Relaxed point defects in In2SbAs (P-4m2)

Each is one defect in a periodic cell, named by the atoms that it adds and removes. Nearby atoms may have rearranged, and its site needn't be the most stable one. Unless it was free, the lattice is the bulk crystal's, which may come from another functional.

One In vacancy (As12In23Sb12), relaxed in r2SCAN+rVV10:
47
Lattice="-4.4563 -8.9126 -6.3086 8.9126 -4.4563 -6.3086 -8.9126 8.9126 25.2344" pbc="T T T"
As 2.369 -11.138 -9.695
In 2.195 -9.048 -8.076
Sb 0.001 -8.891 -6.311
Sb 4.429 -8.93 -6.346
In 4.463 -6.682 -4.66
In -0.009 -6.686 -4.548
As -2.36 -6.685 -3.349
As 2.255 -6.682 -3.136
In -2.22 -4.571 -1.744
In 2.212 -4.444 -1.658
Sb -0.028 -4.352 0.027
Sb 4.473 -4.436 -0.007
In -4.49 -6.704 1.672
In 0.001 -6.689 1.66
In 4.441 -2.207 1.693
In 0.02 -2.009 1.698
As -2.237 -6.692 3.126
As -2.23 -2.175 3.144
As 2.247 -2.215 3.211
In -2.25 0.133 4.534
In -6.693 -4.469 4.636
In -2.202 -4.442 4.582
In 2.254 0.116 4.559
Sb -0.007 0.007 6.247
Sb -4.433 -4.467 6.291
In 0.023 -2.234 7.934
In -4.435 -2.228 7.977
As -6.679 -2.232 9.437
As -2.196 -2.229 9.43
As -2.253 2.19 9.5
In -2.309 -0.058 10.993
In -6.59 -0.043 10.984
Sb -8.9 -0.042 12.598
Sb -4.471 4.346 12.638
Sb -4.453 -3.892 12.829
Sb -4.447 -0.538 12.804
In -4.439 2.01 14.319
In -0.016 2.206 14.299
In -8.925 -2.21 14.413
As -6.689 2.171 15.764
As -2.212 2.218 15.83
In -6.672 4.435 17.21
In -11.231 0.067 17.32
In -2.144 4.501 17.313
Sb -8.906 4.423 18.915
Sb -4.463 4.501 18.932
As -6.746 6.729 22.143

Ge in place of one As atom (As23GeIn48Sb24, charge -1), relaxed in r2SCAN+rVV10:
96
Lattice="0 8.9126 -12.6172 8.9126 13.3689 0 8.9126 -13.3689 0" pbc="T T T"
Sb 13.37 4.449 -12.611
Sb 4.46 4.461 -12.61
Sb 8.914 4.451 -12.614
Sb 8.91 13.365 -12.615
Sb 13.374 13.364 -12.613
Sb 8.911 17.83 -12.614
In 8.962 -2.232 -10.906
In 4.459 2.228 -10.934
In 8.923 2.209 -10.943
In 13.349 2.206 -10.941
In 4.441 6.706 -10.941
In 8.906 6.686 -10.939
In 13.373 6.685 -10.936
In 4.4 11.139 -10.908
In 8.906 11.141 -10.927
In 13.368 11.138 -10.926
In 8.904 15.597 -10.936
In 8.926 20.072 -10.942
As 6.689 -2.228 -9.481
Ge 11.139 -2.233 -9.463
As 6.691 2.221 -9.46
As 6.676 6.694 -9.462
As 11.139 6.698 -9.467
As 15.606 6.692 -9.461
As 6.673 11.143 -9.483
As 11.137 11.141 -9.467
As 6.672 15.59 -9.462
As 11.137 15.586 -9.463
As 11.137 2.233 -9.444
As 2.227 6.678 -9.443
In 6.707 -0.016 -7.988
In 11.142 -0.05 -8.036
In 2.23 4.449 -7.997
In 6.686 4.458 -7.997
In 11.142 4.466 -8.002
In 15.598 4.457 -7.998
In 6.663 8.931 -7.989
In 11.143 8.922 -7.993
In 15.62 8.928 -7.989
In 2.23 8.957 -8.032
In 6.664 13.356 -7.988
In 11.142 13.362 -7.99
Sb 8.937 -4.482 -6.307
Sb 4.464 -0.001 -6.311
Sb 8.938 0.013 -6.304
Sb 13.346 0.017 -6.303
Sb 0.002 4.456 -6.303
Sb 4.458 4.454 -6.301
Sb 8.918 4.459 -6.305
Sb 13.367 4.462 -6.305
Sb 4.436 8.892 -6.303
Sb 8.909 8.918 -6.319
Sb 13.376 8.92 -6.318
Sb 8.907 13.368 -6.311
In 8.913 -2.235 -4.655
In 13.362 -2.229 -4.654
In 8.902 -6.681 -4.619
In 4.456 -2.227 -4.628
In 4.453 2.222 -4.623
In 8.903 2.225 -4.627
In 13.372 2.23 -4.623
In 4.46 6.688 -4.617
In 8.911 6.698 -4.636
In 13.365 6.7 -4.634
In 8.907 11.14 -4.63
In 8.91 15.592 -4.625
As 6.67 -6.68 -3.151
As 11.138 -6.693 -3.151
As 6.694 -2.233 -3.167
As 11.137 -2.229 -3.164
As 11.137 2.238 -3.151
As 6.695 6.688 -3.153
As 11.138 6.69 -3.156
As 6.671 11.137 -3.167
As 11.138 11.145 -3.156
As 2.225 2.228 -3.146
As 6.681 2.234 -3.145
As 15.596 2.235 -3.145
In 6.686 -4.451 -1.686
In 11.143 -4.456 -1.688
In 2.23 -0.002 -1.668
In 6.683 -0.007 -1.696
In 11.141 -0.002 -1.689
In 15.601 -0.007 -1.694
In 2.23 4.456 -1.664
In 6.682 4.466 -1.684
In 11.142 4.466 -1.678
In 15.603 4.466 -1.683
In 6.683 8.918 -1.686
In 11.143 8.92 -1.683
Sb 8.901 -8.933 -0.002
Sb 4.476 0.016 -0.008
Sb 8.91 0.006 -0.004
Sb 13.373 0.002 -0.004
Sb 17.812 0.015 -0.01
Sb 4.473 4.436 -0.002

Ge in place of one As atom (As23GeIn48Sb24, atomic moments summing to 0.6 μB), relaxed in r2SCAN+rVV10:
96
Lattice="0 8.9126 -12.6172 8.9126 13.3689 0 8.9126 -13.3689 0" pbc="T T T"
In 8.962 -2.23 -10.895
In 4.462 2.23 -10.934
In 8.926 2.201 -10.948
In 13.355 2.206 -10.937
In 4.445 6.711 -10.94
In 8.91 6.683 -10.942
In 13.377 6.684 -10.938
In 4.409 11.14 -10.901
In 8.912 11.143 -10.931
In 13.368 11.139 -10.933
In 8.909 15.601 -10.936
In 8.927 20.08 -10.946
As 6.689 -2.229 -9.489
Ge 11.143 -2.227 -9.469
As 6.697 2.22 -9.469
As 11.138 2.226 -9.453
As 2.228 6.69 -9.455
As 6.682 6.692 -9.47
As 11.143 6.695 -9.474
As 15.609 6.693 -9.47
As 6.681 11.144 -9.488
As 11.141 11.144 -9.473
As 6.678 15.594 -9.467
As 11.141 15.592 -9.469
In 6.704 -0.014 -7.999
In 11.142 -0.043 -8.021
In 2.232 4.459 -8.005
In 6.69 4.457 -8.006
In 11.142 4.463 -8.01
In 15.603 4.461 -8.003
In 6.671 8.929 -7.999
In 11.144 8.921 -8
In 15.616 8.927 -7.998
In 2.231 8.959 -8.021
In 6.673 13.36 -7.997
In 11.145 13.366 -7.996
Sb 8.931 -4.481 -6.312
Sb 4.468 -0.002 -6.319
Sb 8.93 0.011 -6.307
Sb 13.356 0.016 -6.309
Sb 0.006 4.457 -6.312
Sb 4.461 4.456 -6.315
Sb 8.921 4.455 -6.315
Sb 13.369 4.46 -6.319
Sb 4.446 8.894 -6.31
Sb 8.912 8.916 -6.326
Sb 13.376 8.917 -6.325
Sb 8.911 13.369 -6.318
In 8.906 -6.688 -4.612
In 4.458 -2.226 -4.628
In 8.912 -2.235 -4.645
In 13.368 -2.232 -4.649
In 4.457 2.226 -4.627
In 8.906 2.231 -4.621
In 13.373 2.235 -4.623
In 4.465 6.685 -4.618
In 8.915 6.694 -4.635
In 13.365 6.698 -4.634
In 8.912 11.14 -4.629
In 8.915 15.593 -4.624
As 6.67 -6.682 -3.156
As 11.144 -6.692 -3.156
As 6.692 -2.234 -3.166
As 11.141 -2.229 -3.169
As 2.232 2.231 -3.154
As 6.683 2.236 -3.151
As 11.141 2.236 -3.156
As 15.598 2.236 -3.154
As 6.699 6.689 -3.157
As 11.141 6.689 -3.16
As 6.678 11.138 -3.17
As 11.142 11.147 -3.159
In 6.687 -4.453 -1.689
In 11.145 -4.456 -1.694
In 2.232 0.004 -1.672
In 6.688 -0.004 -1.701
In 11.143 -0.002 -1.693
In 15.604 -0.004 -1.701
In 2.233 4.454 -1.667
In 6.687 4.468 -1.689
In 11.144 4.466 -1.683
In 15.606 4.464 -1.687
In 6.687 8.919 -1.691
In 11.145 8.921 -1.687
Sb 8.902 -13.343 -0.017
Sb 8.902 -8.945 -0.009
Sb 8.918 -4.467 -0.005
Sb 13.373 -4.467 -0.003
Sb 4.461 -4.449 0.001
Sb 4.479 0.021 -0.019
Sb 8.914 0.004 -0.01
Sb 13.377 0.001 -0.013
Sb 4.477 4.437 -0.011
Sb 8.914 4.456 -0.005
Sb 13.378 4.453 -0.004
Sb 8.915 8.92 -0.005

Zn in place of one In atom (As24In47Sb24Zn, charge -1), relaxed in r2SCAN+rVV10:
96
Lattice="0 8.9126 -12.6172 8.9126 13.3689 0 8.9126 -13.3689 0" pbc="T T T"
Sb 8.916 -4.309 -12.523
Sb 8.918 -0.154 -12.528
In 8.912 2.162 -10.986
In 8.904 20.112 -10.984
Zn 8.903 -2.23 -10.924
In 4.462 2.215 -10.943
In 13.36 2.217 -10.946
In 4.442 6.691 -10.942
In 8.908 6.673 -10.941
In 13.373 6.696 -10.945
In 4.395 11.14 -10.924
In 8.909 11.14 -10.937
In 13.421 11.141 -10.916
In 8.91 15.602 -10.946
As 6.806 -2.228 -9.562
As 11.011 -2.226 -9.569
As 6.696 2.216 -9.472
As 11.129 2.22 -9.473
As 2.211 6.691 -9.47
As 6.676 6.679 -9.465
As 11.142 6.681 -9.466
As 15.604 6.692 -9.468
As 6.662 11.14 -9.479
As 11.156 11.142 -9.475
As 6.681 15.598 -9.469
As 11.141 15.598 -9.468
In 6.707 -0.051 -8.042
In 11.129 -0.05 -8.048
In 6.687 4.44 -8.001
In 11.144 4.443 -8.001
In 2.225 4.467 -8.003
In 15.6 4.465 -8.001
In 6.673 8.915 -7.997
In 11.151 8.914 -7.995
In 2.21 8.966 -8.049
In 15.615 8.964 -8.043
In 6.678 13.365 -7.997
In 11.148 13.368 -7.993
Sb 8.915 -4.461 -6.32
Sb 4.484 -0.002 -6.331
Sb 8.919 0.002 -6.321
Sb 13.348 0.001 -6.33
Sb 4.455 4.446 -6.315
Sb 8.916 4.447 -6.312
Sb 13.373 4.444 -6.31
Sb 0.002 4.451 -6.307
Sb 4.428 8.915 -6.327
Sb 8.913 8.909 -6.318
Sb 13.395 8.914 -6.323
Sb 8.912 13.372 -6.313
In 8.909 -6.678 -4.637
In 4.448 -2.222 -4.639
In 8.913 -2.228 -4.642
In 13.373 -2.222 -4.641
In 4.446 2.217 -4.631
In 8.916 2.216 -4.635
In 13.38 2.216 -4.627
In 4.441 6.683 -4.645
In 8.911 6.679 -4.638
In 13.38 6.682 -4.64
In 8.911 11.139 -4.635
In 8.911 15.596 -4.618
As 11.133 -6.694 -3.152
As 6.683 -2.224 -3.164
As 11.144 -2.224 -3.161
As 6.684 2.226 -3.163
As 11.144 2.226 -3.157
As 6.676 6.683 -3.169
As 11.146 6.683 -3.165
As 6.687 11.153 -3.153
As 11.135 11.15 -3.151
As 6.689 -6.693 -3.148
As 2.229 2.223 -3.145
As 15.598 2.225 -3.143
In 6.748 -8.913 -1.652
In 11.087 -8.914 -1.657
In 6.688 -4.453 -1.693
In 11.141 -4.456 -1.694
In 6.684 0.002 -1.685
In 11.159 0.001 -1.679
In 15.662 0 -1.65
In 6.68 4.455 -1.691
In 11.158 4.455 -1.686
In 6.688 8.913 -1.698
In 11.141 8.913 -1.694
In 2.175 -0.001 -1.648
Sb 4.458 -4.46 -0.002
Sb 8.915 -4.478 0
Sb 13.373 -4.458 -0.003
Sb 4.455 0.005 -0.011
Sb 8.919 -0.006 -0.002
Sb 13.387 0.009 -0.007
Sb 4.451 4.445 -0.015
Sb 13.386 4.445 -0.009
Sb 8.917 4.455 -0.009
Sb 8.914 8.927 -0.003

Zn in place of one In atom (As24In47Sb24Zn, atomic moments summing to 0.6 μB), loosely relaxed in r2SCAN+rVV10:
96
Lattice="0 8.9126 -12.6172 8.9126 13.3689 0 8.9126 -13.3689 0" pbc="T T T"
Sb 8.915 4.42 -12.608
Sb 4.458 4.453 -12.609
Sb 13.37 4.456 -12.613
Sb 8.917 8.902 -12.612
Sb 8.913 17.857 -12.61
Sb 8.917 -4.297 -12.512
Sb 8.918 -0.16 -12.521
In 8.911 2.15 -10.959
In 8.907 20.13 -10.957
Zn 8.902 -2.223 -10.861
In 4.462 2.218 -10.928
In 13.358 2.218 -10.934
In 4.443 6.692 -10.93
In 8.909 6.666 -10.927
In 13.373 6.695 -10.932
In 4.393 11.14 -10.918
In 8.908 11.141 -10.924
In 13.419 11.142 -10.907
In 8.909 15.613 -10.93
As 6.8 -2.226 -9.55
As 11.013 -2.228 -9.559
As 6.696 2.214 -9.46
As 11.129 2.213 -9.461
As 2.213 6.698 -9.46
As 6.677 6.68 -9.458
As 11.142 6.681 -9.458
As 15.604 6.701 -9.46
As 6.659 11.142 -9.473
As 11.156 11.141 -9.467
As 6.677 15.602 -9.46
As 11.141 15.6 -9.457
In 11.131 -0.052 -8.03
In 6.701 -0.047 -8.023
In 6.686 4.446 -7.991
In 11.144 4.445 -7.992
In 2.227 4.469 -7.992
In 15.598 4.469 -7.991
In 6.672 8.918 -7.99
In 11.149 8.916 -7.985
In 2.215 8.965 -8.03
In 15.609 8.966 -8.025
In 6.676 13.366 -7.989
In 11.147 13.368 -7.984
Sb 8.915 -4.462 -6.316
Sb 4.479 -0.008 -6.318
Sb 8.919 -0.003 -6.314
Sb 13.35 -0.005 -6.319
Sb 8.916 4.448 -6.305
Sb 0.001 4.453 -6.303
Sb 4.458 4.452 -6.305
Sb 13.37 4.45 -6.302
Sb 4.434 8.918 -6.315
Sb 8.91 8.911 -6.312
Sb 13.39 8.914 -6.311
Sb 8.91 13.372 -6.307
In 8.907 -6.68 -4.62
In 4.447 -2.225 -4.617
In 8.912 -2.232 -4.626
In 13.372 -2.224 -4.619
In 4.449 2.22 -4.621
In 8.913 2.217 -4.619
In 13.374 2.216 -4.618
In 4.441 6.689 -4.623
In 8.909 6.684 -4.621
In 13.379 6.686 -4.618
In 8.908 11.143 -4.619
In 8.908 15.597 -4.603
As 6.684 -2.23 -3.15
As 6.683 2.225 -3.152
As 6.677 6.688 -3.154
As 11.142 6.687 -3.152
As 6.689 -6.697 -3.134
As 11.13 -6.694 -3.141
As 11.14 -2.227 -3.148
As 2.232 2.224 -3.142
As 11.142 2.226 -3.149
As 15.591 2.224 -3.137
As 6.687 11.156 -3.139
As 11.131 11.153 -3.139
In 6.688 -4.459 -1.678
In 11.14 -4.459 -1.68
In 6.682 -0.001 -1.676
In 11.155 0.001 -1.67
In 6.677 4.458 -1.681
In 11.154 4.457 -1.677
In 6.687 8.921 -1.681
In 11.14 8.919 -1.679
In 6.745 -8.919 -1.639
In 11.083 -8.917 -1.65
In 2.17 0.004 -1.639
In 15.662 0.005 -1.638
Sb 4.449 0.003 -0.005
Sb 13.387 0.007 -0.001
Sb 4.445 4.447 -0.01
Sb 13.383 4.447 -0.002
Sb 8.915 4.462 -0.002

Sn in place of one As atom (As23In48Sb24Sn, charge -1), relaxed in r2SCAN+rVV10:
96
Lattice="0 8.9126 -12.6172 8.9126 13.3689 0 8.9126 -13.3689 0" pbc="T T T"
Sb 13.37 4.45 -12.611
Sb 4.461 4.46 -12.609
Sb 8.915 4.452 -12.614
Sb 8.911 13.364 -12.612
Sb 13.37 13.364 -12.613
Sb 8.913 17.83 -12.612
In 8.839 -2.232 -10.979
In 4.521 11.144 -10.98
In 4.458 2.225 -10.933
In 8.921 2.211 -10.941
In 13.352 2.209 -10.938
In 4.449 6.705 -10.94
In 8.908 6.689 -10.941
In 13.376 6.687 -10.939
In 8.926 11.141 -10.928
In 13.341 11.137 -10.935
In 8.905 15.596 -10.936
In 8.926 20.071 -10.94
As 6.642 -2.23 -9.478
Sn 11.138 -2.232 -9.466
As 6.69 2.222 -9.461
As 6.681 6.691 -9.462
As 11.142 6.719 -9.474
As 15.605 6.689 -9.461
As 6.715 11.143 -9.474
As 11.137 11.142 -9.463
As 6.675 15.593 -9.462
As 11.138 15.567 -9.466
As 11.137 2.285 -9.447
As 2.232 6.626 -9.449
In 6.704 -0.016 -7.993
In 11.144 0.073 -7.966
In 2.232 4.417 -7.994
In 6.688 4.456 -7.996
In 11.143 4.502 -8.002
In 15.599 4.458 -7.996
In 2.233 8.835 -7.966
In 6.667 8.927 -7.989
In 11.144 8.93 -7.994
In 15.62 8.923 -7.993
In 6.666 13.363 -7.988
In 11.142 13.355 -7.988
Sb 8.919 -4.503 -6.289
Sb 4.465 -0.004 -6.311
Sb 8.915 0.028 -6.282
Sb 13.368 0.034 -6.273
Sb 0.004 4.455 -6.302
Sb 4.459 4.452 -6.299
Sb 8.921 4.462 -6.304
Sb 13.366 4.468 -6.304
Sb 4.458 8.874 -6.281
Sb 8.914 8.923 -6.322
Sb 13.376 8.926 -6.323
Sb 8.908 13.369 -6.309
In 8.921 -2.241 -4.66
In 13.356 -2.234 -4.653
In 8.89 -6.692 -4.603
In 4.457 -2.228 -4.627
In 4.456 2.218 -4.623
In 8.893 2.238 -4.614
In 13.381 2.247 -4.607
In 4.474 6.675 -4.599
In 8.917 6.704 -4.642
In 13.36 6.709 -4.639
In 8.908 11.14 -4.629
In 8.909 15.593 -4.623
As 6.653 -6.674 -3.152
As 11.138 -6.698 -3.151
As 6.702 -2.245 -3.18
As 11.136 -2.228 -3.162
As 2.226 2.227 -3.151
As 11.135 2.244 -3.152
As 6.714 6.692 -3.151
As 11.138 6.693 -3.159
As 6.667 11.126 -3.178
As 11.139 11.146 -3.154
As 6.675 2.24 -3.135
As 15.602 2.242 -3.134
In 6.686 -4.451 -1.686
In 11.143 -4.458 -1.69
In 2.232 0.002 -1.669
In 6.695 -0.019 -1.717
In 11.137 0.001 -1.693
In 15.588 -0.017 -1.715
In 2.229 4.449 -1.666
In 6.697 4.477 -1.693
In 11.139 4.472 -1.678
In 15.587 4.479 -1.691
In 6.685 8.918 -1.685
In 11.144 8.919 -1.682
Sb 8.882 -8.91 -0.025
Sb 4.496 -0.002 -0.032
Sb 8.906 0.007 -0.006
Sb 13.371 0.003 -0.01
Sb 17.796 -0.008 -0.038
Sb 4.49 4.463 -0.028

Sn in place of one As atom (As23In48Sb24Sn, atomic moments summing to 0.6 μB), relaxed in r2SCAN+rVV10:
96
Lattice="0 8.9126 -12.6172 8.9126 13.3689 0 8.9126 -13.3689 0" pbc="T T T"
Sb 4.458 4.463 -12.61
Sb 8.918 17.832 -12.615
In 8.839 -2.243 -10.957
In 4.518 11.136 -10.964
In 4.454 2.226 -10.936
In 8.919 2.201 -10.942
In 13.354 2.206 -10.93
In 4.455 6.712 -10.94
In 8.912 6.684 -10.947
In 13.374 6.683 -10.942
In 8.928 11.141 -10.935
In 13.334 11.133 -10.945
In 8.906 15.599 -10.937
In 8.921 20.079 -10.942
As 6.632 -2.234 -9.485
Sn 11.137 -2.223 -9.451
As 6.688 2.218 -9.471
As 11.135 2.263 -9.45
As 2.231 6.655 -9.463
As 6.687 6.686 -9.469
As 11.143 6.711 -9.48
As 15.603 6.685 -9.469
As 6.72 11.144 -9.48
As 11.136 11.144 -9.468
As 6.677 15.595 -9.465
As 11.137 15.579 -9.471
In 6.694 -0.017 -8.006
In 2.232 4.435 -8.001
In 6.689 4.451 -8.005
In 11.14 4.492 -8.008
In 15.599 4.458 -7.999
In 6.681 8.921 -8.005
In 11.143 8.926 -8.001
In 15.604 8.918 -8.005
In 6.674 13.364 -7.998
In 11.142 13.362 -7.993
In 11.14 0.077 -7.924
In 2.233 8.832 -7.93
Sb 8.901 -4.499 -6.293
Sb 4.464 -0.005 -6.317
Sb 8.896 0.022 -6.279
Sb 13.381 0.032 -6.273
Sb 0.005 4.457 -6.311
Sb 4.461 4.452 -6.311
Sb 8.92 4.457 -6.314
Sb 13.364 4.463 -6.316
Sb 4.475 8.877 -6.284
Sb 8.916 8.919 -6.325
Sb 13.371 8.919 -6.325
Sb 8.909 13.369 -6.314
In 8.891 -6.705 -4.594
In 4.453 -2.228 -4.628
In 8.912 -2.243 -4.644
In 13.363 -2.236 -4.64
In 4.456 2.22 -4.627
In 8.889 2.244 -4.609
In 13.381 2.254 -4.603
In 4.477 6.664 -4.596
In 8.917 6.697 -4.64
In 13.357 6.703 -4.638
In 8.911 11.139 -4.627
In 8.911 15.592 -4.622
As 6.652 -6.679 -3.151
As 11.141 -6.698 -3.155
As 6.692 -2.247 -3.174
As 11.136 -2.234 -3.167
As 2.229 2.228 -3.158
As 11.134 2.237 -3.158
As 6.714 6.693 -3.151
As 11.137 6.69 -3.161
As 6.674 11.126 -3.173
As 11.14 11.146 -3.155
As 6.672 2.242 -3.139
As 15.604 2.243 -3.14
In 6.683 -4.454 -1.684
In 11.142 -4.461 -1.692
In 2.229 0.005 -1.674
In 6.694 -0.015 -1.72
In 11.132 -0.003 -1.699
In 15.587 -0.014 -1.717
In 2.229 4.445 -1.669
In 6.696 4.474 -1.692
In 11.137 4.468 -1.686
In 15.591 4.472 -1.689
In 6.689 8.916 -1.683
In 11.144 8.919 -1.685
Sb 8.887 -8.927 -0.022
Sb 8.916 -4.47 -0.001
Sb 13.369 -4.47 0
Sb 4.493 0.002 -0.042
Sb 8.906 0.004 -0.012
Sb 13.366 -0.004 -0.022
Sb 17.796 0.001 -0.043
Sb 13.368 4.45 -0.005
Sb 4.487 4.46 -0.028
Sb 8.914 4.453 -0.001

Si in place of one Sb atom (As24In48Sb23Si, charge -1), relaxed in r2SCAN+rVV10:
96
Lattice="0 8.9126 -12.6172 8.9126 13.3689 0 8.9126 -13.3689 0" pbc="T T T"
Sb 8.914 -0.04 -12.592
Sb 8.912 4.449 -12.612
Sb 4.445 4.467 -12.615
Sb 13.379 4.468 -12.612
Si 0.004 8.912 -12.61
Sb 4.446 13.36 -12.615
Sb 8.913 13.376 -12.614
Sb 13.38 13.36 -12.613
Sb 8.911 17.863 -12.594
In 8.91 -2.402 -11.075
In 8.903 20.229 -11.076
In 4.451 2.231 -10.94
In 8.909 2.206 -10.939
In 13.365 2.229 -10.939
In 4.439 6.712 -10.937
In 8.908 6.686 -10.934
In 13.376 6.711 -10.932
In 4.441 11.117 -10.937
In 8.909 11.139 -10.937
In 13.377 11.12 -10.932
In 8.908 15.619 -10.941
As 6.718 -2.235 -9.5
As 11.102 -2.237 -9.502
As 6.68 2.228 -9.458
As 11.137 2.226 -9.458
As 2.188 6.694 -9.503
As 6.675 6.685 -9.464
As 11.139 6.686 -9.461
As 15.628 6.693 -9.497
As 6.678 11.142 -9.465
As 11.139 11.145 -9.463
As 6.681 15.598 -9.458
As 11.136 15.599 -9.459
In 6.692 -0.022 -8.012
In 11.137 -0.025 -8.013
In 2.214 4.483 -8.015
In 6.674 4.46 -7.987
In 11.15 4.458 -7.987
In 15.61 4.479 -8.011
In 2.232 8.912 -8.023
In 6.678 8.915 -7.99
In 11.145 8.917 -7.989
In 15.595 8.916 -8.02
In 6.686 13.368 -7.986
In 11.137 13.371 -7.984
Sb 8.915 -4.463 -6.324
Sb 4.466 -0.003 -6.311
Sb 8.915 -0.005 -6.311
Sb 13.361 -0.005 -6.309
Sb 4.437 4.448 -6.307
Sb 13.386 4.448 -6.305
Sb 8.913 4.46 -6.308
Sb 4.447 8.925 -6.304
Sb 8.911 8.923 -6.31
Sb 13.378 8.924 -6.306
Sb 8.911 13.368 -6.29
Sb 8.914 17.815 -6.306
In 8.908 -6.687 -4.635
In 4.429 -2.22 -4.608
In 8.912 -2.239 -4.635
In 13.391 -2.221 -4.606
In 4.426 2.219 -4.612
In 8.911 2.227 -4.631
In 13.393 2.217 -4.611
In 4.449 6.688 -4.635
In 8.908 6.694 -4.631
In 13.367 6.689 -4.634
In 8.907 11.137 -4.6
In 8.909 15.601 -4.6
As 6.681 -6.683 -3.154
As 11.136 -6.683 -3.154
As 6.681 -2.226 -3.158
As 11.141 -2.225 -3.154
As 6.678 2.228 -3.159
As 11.144 2.228 -3.156
As 6.677 6.686 -3.156
As 11.139 6.688 -3.156
As 2.215 2.195 -3.114
As 15.605 2.196 -3.112
As 6.692 11.177 -3.111
As 11.127 11.177 -3.115
In 6.679 -4.454 -1.683
In 11.145 -4.454 -1.682
In 6.668 0.002 -1.68
In 11.168 0.002 -1.675
In 2.206 4.449 -1.688
In 15.619 4.45 -1.686
In 6.678 4.458 -1.685
In 11.146 4.46 -1.684
In 6.704 8.922 -1.688
In 11.118 8.926 -1.688
In 2.049 0.002 -1.547
In 15.781 0.004 -1.544
Sb 4.419 0.002 -0.027
Sb 8.916 -0.002 -0.008
Sb 13.415 0 -0.022

Si in place of one Sb atom (As24In48Sb23Si, atomic moments summing to 0.6 μB), relaxed in r2SCAN+rVV10:
96
Lattice="0 8.9126 -12.6172 8.9126 13.3689 0 8.9126 -13.3689 0" pbc="T T T"
Sb 8.914 -0.058 -12.597
Sb 8.912 17.881 -12.597
In 8.91 -2.408 -11.05
In 8.907 20.239 -11.049
In 4.452 2.232 -10.938
In 8.91 2.196 -10.938
In 13.366 2.23 -10.938
In 4.442 6.71 -10.938
In 8.908 6.682 -10.931
In 13.375 6.711 -10.935
In 4.443 11.119 -10.937
In 8.909 11.143 -10.934
In 13.375 11.124 -10.933
In 8.908 15.63 -10.94
As 6.715 -2.235 -9.5
As 11.105 -2.239 -9.502
As 6.682 2.224 -9.464
As 11.138 2.222 -9.464
As 2.193 6.697 -9.501
As 6.675 6.685 -9.466
As 11.141 6.684 -9.464
As 15.626 6.698 -9.499
As 6.678 11.146 -9.468
As 11.14 11.147 -9.465
As 6.682 15.604 -9.464
As 11.136 15.604 -9.464
In 6.693 -0.019 -8.01
In 11.136 -0.023 -8.012
In 2.216 4.481 -8.013
In 6.677 4.457 -7.992
In 11.148 4.455 -7.992
In 15.609 4.481 -8.01
In 2.237 8.914 -8.015
In 6.681 8.917 -7.993
In 11.144 8.918 -7.993
In 15.589 8.918 -8.013
In 6.688 13.373 -7.99
In 11.136 13.376 -7.989
Sb 8.915 -4.464 -6.329
Sb 4.466 -0.003 -6.318
Sb 8.916 -0.007 -6.316
Sb 13.362 -0.003 -6.317
Sb 4.442 4.448 -6.314
Sb 13.383 4.448 -6.312
Sb 8.914 4.458 -6.313
Sb 4.453 8.926 -6.306
Sb 8.913 8.924 -6.312
Sb 13.373 8.923 -6.307
Sb 8.913 13.371 -6.296
Sb 8.914 17.815 -6.312
In 8.909 -6.688 -4.63
In 4.43 -2.217 -4.608
In 8.912 -2.238 -4.631
In 13.391 -2.217 -4.605
In 4.43 2.22 -4.612
In 8.911 2.228 -4.629
In 13.392 2.219 -4.61
In 4.451 6.687 -4.632
In 8.908 6.694 -4.627
In 13.366 6.688 -4.631
In 8.908 11.142 -4.595
In 8.909 15.601 -4.594
As 6.682 -6.685 -3.155
As 11.138 -6.684 -3.156
As 6.682 -2.226 -3.161
As 11.142 -2.225 -3.158
As 6.679 2.229 -3.162
As 11.144 2.23 -3.161
As 6.679 6.688 -3.157
As 11.139 6.69 -3.157
As 2.22 2.197 -3.12
As 15.602 2.197 -3.117
As 6.689 11.18 -3.115
As 11.131 11.178 -3.12
In 6.678 -4.453 -1.687
In 11.146 -4.454 -1.686
In 6.67 0.003 -1.684
In 11.165 0.004 -1.682
In 2.208 4.449 -1.688
In 15.619 4.448 -1.688
In 6.679 4.459 -1.687
In 11.147 4.46 -1.687
In 6.704 8.927 -1.69
In 11.119 8.928 -1.688
In 2.054 0.004 -1.552
In 15.776 0.006 -1.545
Sb 8.913 -4.472 -0.002
Sb 4.447 -4.448 -0.003
Sb 13.38 -4.446 -0.002
Si 0.005 0.001 -0.008
Sb 4.421 0.002 -0.032
Sb 8.917 -0.002 -0.012
Sb 13.411 0.002 -0.028
Sb 4.446 4.449 -0.003
Sb 13.381 4.449 -0.002
Sb 8.914 4.469 -0.003

C in place of one As atom (As11CIn24Sb12, charge +1), loosely relaxed in r2SCAN+rVV10:
48
Lattice="-4.4563 -8.9126 -6.3086 4.4563 -8.9126 6.3086 -8.9126 4.4563 6.3086" pbc="T T T"
In -4.035 -7.032 -4.458
As -6.49 -6.773 -3.263
In -6.545 -4.534 -1.863
In -6.735 -8.878 -1.665
In -2.208 -8.33 -1.363
In -2.168 -3.842 -1.256
In -2.073 -14.024 -1.155
Sb -8.77 -4.445 -0.23
Sb -4.469 -13.344 0.011
Sb -4.516 -8.87 0.055
Sb -4.5 -4.493 0.052
In -9.003 -6.537 1.566
In -4.41 -11.115 1.706
In -0.067 -11.137 1.665
In -4.563 -2.226 1.73
In -0.026 -1.973 1.655
In -4.564 -6.707 1.794
In -0.125 -6.646 1.8
In -9.263 -2.576 1.798
C -11.103 -3.478 2.745
As -11.153 -5.538 2.854
As -6.864 -2.256 3.117
As -2.268 -2.184 3.146
As -6.657 -11.142 3.15
As -2.21 -11.126 3.178
As -6.831 -6.651 3.183
As -2.335 -6.735 3.266
In 2.114 -8.903 4.497
In -6.657 -13.409 4.583
In -6.68 -8.897 4.598
In -6.67 -4.422 4.626
In -2.23 -4.427 4.582
In -6.684 -0.044 4.581
In -2.328 -8.978 4.772
Sb -0.009 -8.939 6.309
Sb -4.432 -4.487 6.308
Sb -8.835 -4.384 6.401
Sb -4.511 0.017 6.352
Sb -4.578 -9.118 6.462
Sb -8.787 0.081 6.469
Sb -8.68 -9.083 6.575
In -4.367 -6.766 7.94
In 0.083 -6.709 7.99
In -4.399 -2.248 7.978
As -2.166 -6.726 9.439
As -6.666 -6.64 9.352
As -6.693 -2.222 9.393
Sb -4.544 -4.386 12.388
